Relaxed surfaces of SGa2Sb2 (P-6m2)

Miller indices refer to the conventional cell with roughly a = 4.5 Å, c = 9.0 Å. A slab's termination, or an adsorbate's site, needn't be the most stable one. Unless it was free, the lattice is the bulk crystal's, which may come from another functional.

A (11-23) slab (12 Ga, 6 S and 12 Sb atoms), relaxed in r2SCAN+rVV10 with the first 12 atoms held:
30
Lattice="7.6055 0 0 3.8027 11.0158 0 0 0 25.6976" pbc="T T F"
Ga 7.605 2.697 10.66
Ga 3.803 7.52 11.518
Sb 6.338 0.737 11.937
S 7.605 4.452 11.969
Sb 6.338 8.167 12.001
Ga 3.803 1.384 12.419
Ga 7.605 6.207 13.278
S 3.803 3.139 13.729
Sb 6.338 10.44 13.697
Sb 2.535 6.854 13.761
Ga 7.605 0.072 14.179
Ga 3.803 4.895 15.038
Sb 6.61 3.213 8.276
Sb 5.862 10.536 8.709
S 8.111 6.971 8.843
Ga 4.282 3.585 9.375
Ga 6.837 5.422 9.743
Ga 7.703 8.98 9.847
S 4.515 5.774 10.073
Sb 10.407 9.606 10.08
Sb 2.47 1.853 10.196
Sb 6.272 5.738 15.501
S 0.712 1.817 15.624
Sb 10.407 9.002 15.618
Ga 7.703 9.627 15.851
Ga 3.034 2.17 15.955
Ga 8.084 4.007 16.323
S 4.308 0.621 16.854
Sb 5.862 8.071 16.989
Sb 2.807 4.378 17.421

A (11-21) slab (12 Ga, 6 S and 12 Sb atoms), relaxed in r2SCAN+rVV10 with the first 12 atoms held:
30
Lattice="7.6055 0 0 3.8027 9.0987 0 0 0 26.8691" pbc="T T F"
Sb 2.535 4.601 11.207
Ga 7.605 5.384 11.401
S 7.605 7.509 11.93
Ga 3.803 0.536 12.458
Sb 6.338 1.319 12.653
Sb 6.338 4.071 13.337
Ga 3.803 4.855 13.532
S 3.803 6.98 14.06
Ga 7.605 0.006 14.589
Sb 2.535 0.789 14.783
Sb 2.535 3.542 15.468
Ga 7.605 4.325 15.663
S 7.967 8.387 7.886
Sb 6.657 2.55 8.158
Ga 9.835 7.249 8.278
Ga 4.488 1.305 8.752
Sb 6.529 5.293 8.92
Ga 3.968 5.805 9.311
S 3.969 8.272 9.378
Ga 7.556 1.256 10.282
Sb 2.567 1.868 10.514
S 8.317 6.334 16.628
Sb 6.264 0.413 16.842
Ga 7.529 8.655 16.905
Sb 6.351 3.104 17.697
Ga 2.239 4.919 17.867
Ga 4.155 8.131 18.301
S 4.026 5.988 18.733
Sb 2.438 0.367 19.152
Sb 8.702 2.961 19.345

A (11-20) slab (12 Ga, 6 S and 12 Sb atoms), relaxed in r2SCAN+rVV10 with the first 10 atoms held:
30
Lattice="7.6055 0 0 0 8.8298 0 0 0 25.2576" pbc="T T F"
S 0 0 11.531
Ga 0 2.19 11.531
Sb 2.535 2.997 11.531
Sb 2.535 5.833 11.531
Ga 0 6.64 11.531
S 3.803 0 13.727
Ga 3.803 2.19 13.727
Sb 6.338 2.997 13.727
Sb 6.338 5.833 13.727
Ga 3.803 6.64 13.727
S 0.185 0 6.707
Sb 2.622 2.962 6.949
Sb 2.622 5.868 6.949
Ga 0.356 1.963 7.737
Ga 0.356 6.867 7.737
Ga 3.612 2.067 9.242
Ga 3.612 6.763 9.242
Sb 6.194 2.982 9.397
Sb 6.194 5.848 9.397
S 4.452 0 9.531
S 0.65 0 15.727
Sb 2.391 2.982 15.86
Sb 2.391 5.848 15.86
Ga 7.415 2.067 16.016
Ga 7.415 6.763 16.016
Ga 4.159 1.963 17.521
Ga 4.159 6.867 17.521
Sb 6.424 2.962 18.308
Sb 6.424 5.868 18.308
S 3.988 0 18.55
